Relaxed crystal structures

TaNb2ReS8 (Imm2), relaxed in r2SCAN+rVV10:
{"group": "Imm2", "cell": {"a": 3.271, "b": 24.332, "c": 5.668}, "sites": [["Ta", "2a", 0, 0, 0], ["Nb", "4d", 0, 0.2499, -0.0006], ["Re", "2b", 0, 0.5, 1.0012], ["S", "4d", 0, 0.0623, 0.3391], ["S", "4d", 0, 0.1856, 0.6655], ["S", "4d", 0, 0.315, 0.6667], ["S", "4d", 0, 0.4362, 0.3252]]}

TaNbS4 (R3m), relaxed in r2SCAN+rVV10:
{"group": "R3m", "cell": {"a": 3.335, "c": 36.822}, "sites": [["Ta", "3a", 0, 0, 0], ["Nb", "3a", 0, 0, 0.5], ["S", "3a", 0, 0, 0.1244], ["S", "3a", 0, 0, 0.2092], ["S", "3a", 0, 0, 0.6245], ["S", "3a", 0, 0, 0.7089]]}

TaSeS (R3m), relaxed in r2SCAN+rVV10:
{"group": "R3m", "cell": {"a": 3.39, "c": 18.885}, "sites": [["Ta", "3a", 0, 0, 0], ["S", "3a", 0, 0, 0.2538], ["Se", "3a", 0, 0, 0.424]]}

TiTa2NbS2 (P4mm), relaxed in r2SCAN+rVV10:
{"group": "P4mm", "cell": {"a": 3.309, "c": 9.231}, "sites": [["Ta", "1a", 0, 0, 0.089], ["Ta", "1b", 0.5, 0.5, 0.9218], ["Ti", "1b", 0.5, 0.5, 0.2794], ["Nb", "1a", 0, 0, 0.7345], ["S", "1a", 0, 0, 0.3684], ["S", "1b", 0.5, 0.5, 0.6302]]}

TaNb2MoS2 (P4mm), relaxed in r2SCAN+rVV10:
{"group": "P4mm", "cell": {"a": 3.309, "c": 9.144}, "sites": [["Mo", "1a", 0, 0, 0.084], ["Ta", "1b", 0.5, 0.5, 0.9236], ["Nb", "1b", 0.5, 0.5, 0.2635], ["Nb", "1a", 0, 0, 0.7298], ["S", "1a", 0, 0, 0.3692], ["S", "1b", 0.5, 0.5, 0.6334]]}

Cu5Ta2S8 (I-4m2), relaxed in r2SCAN+rVV10:
{"group": "I-4m2", "cell": {"a": 7.85, "c": 9.408}, "sites": [["Ta", "4e", 0, 0, 0.2034], ["Cu", "2b", 0, 0, 0.5], ["Cu", "8h", 0.2313, 0.7313, 0.25], ["S", "8i", 0.232, 0, 0.3562], ["S", "8i", 0.2698, 0, 0.8975]]}

TiTaS4 (P312), relaxed in r2SCAN+rVV10:
{"group": "P312", "cell": {"a": 5.865, "c": 11.71}, "sites": [["Ta", "1a", 0, 0, 0], ["Ti", "1c", "1/3", "2/3", 0], ["Ti", "1e", "2/3", "1/3", 0], ["Ta", "1b", 0, 0, 0.5], ["Ti", "1d", "1/3", "2/3", 0.5], ["Ta", "1f", "2/3", "1/3", 0.5], ["S", "6l", 0.3352, 0.0001, 0.124], ["S", "6l", 0.3333, -0.002, 0.6266]]}

Ta2SeS3 (P-6m2), relaxed in r2SCAN+rVV10:
{"group": "P-6m2", "cell": {"a": 3.358, "c": 24.822}, "sites": [["Ta", "1a", 0, 0, 0], ["Ta", "2g", 0, 0, 0.2444], ["Ta", "1d", "1/3", "2/3", 0.5], ["S", "2h", "1/3", "2/3", 0.0623], ["S", "2i", "2/3", "1/3", 0.1824], ["S", "2i", "2/3", "1/3", 0.3069], ["Se", "2g", 0, 0, 0.4316]]}

TaNb2MoS8 (Cm), relaxed in r2SCAN+rVV10:
{"group": "Cm", "cell": {"a": 11.434, "b": 6.606, "c": 6.388, "beta": 107.45}, "sites": [["Mo", "2a", 0, 0, 0], ["Ta", "2a", -0.0001, 0.5, -0.0004], ["Nb", "4b", 0.2417, 0.2505, -0.0002], ["S", "2a", 0.2047, 0, 0.257], ["S", "2a", 0.205, 0.5, 0.2606], ["S", "4b", 0.4553, 0.2528, 0.2499], ["S", "2a", 0.1187, 0, 0.7438], ["S", "2a", 0.1179, 0.5, 0.7399], ["S", "4b", 0.3716, 0.2528, 0.7504]]}

TaNb2WS8 (Cm), relaxed in r2SCAN+rVV10:
{"group": "Cm", "cell": {"a": 11.427, "b": 6.592, "c": 6.397, "beta": 107.37}, "sites": [["W", "2a", 0, 0, 0], ["Ta", "2a", 0.0004, 0.5, -0.0003], ["Nb", "4b", 0.2412, 0.2513, -0.0001], ["S", "2a", 0.2037, 0, 0.2572], ["S", "2a", 0.2046, 0.5, 0.2611], ["S", "4b", 0.4551, 0.2541, 0.2495], ["S", "2a", 0.1179, 0, 0.7437], ["S", "2a", 0.1175, 0.5, 0.7395], ["S", "4b", 0.3717, 0.2541, 0.7508]]}

Ta3WS8 (R3m), relaxed in r2SCAN+rVV10:
{"group": "R3m", "cell": {"a": 6.58, "c": 18.356}, "sites": [["W", "3a", 0, 0, 0], ["Ta", "9b", 0.4968, 0.5032, -0.0001], ["S", "3a", 0, 0, 0.2469], ["S", "3a", 0, 0, 0.4198], ["S", "9b", 0.8349, 0.1651, 0.0838], ["S", "9b", 0.8349, 0.1651, 0.9162]]}

Ta3WSe4S4 (R3m), relaxed in r2SCAN+rVV10:
{"group": "R3m", "cell": {"a": 6.703, "c": 19.042}, "sites": [["W", "3a", 0, 0, 0], ["Ta", "9b", 0.4947, 0.5053, -0.0004], ["Se", "3a", 0, 0, 0.2407], ["S", "3a", 0, 0, 0.4153], ["Se", "9b", 0.834, 0.166, 0.0882], ["S", "9b", 0.8343, 0.1657, 0.9218]]}
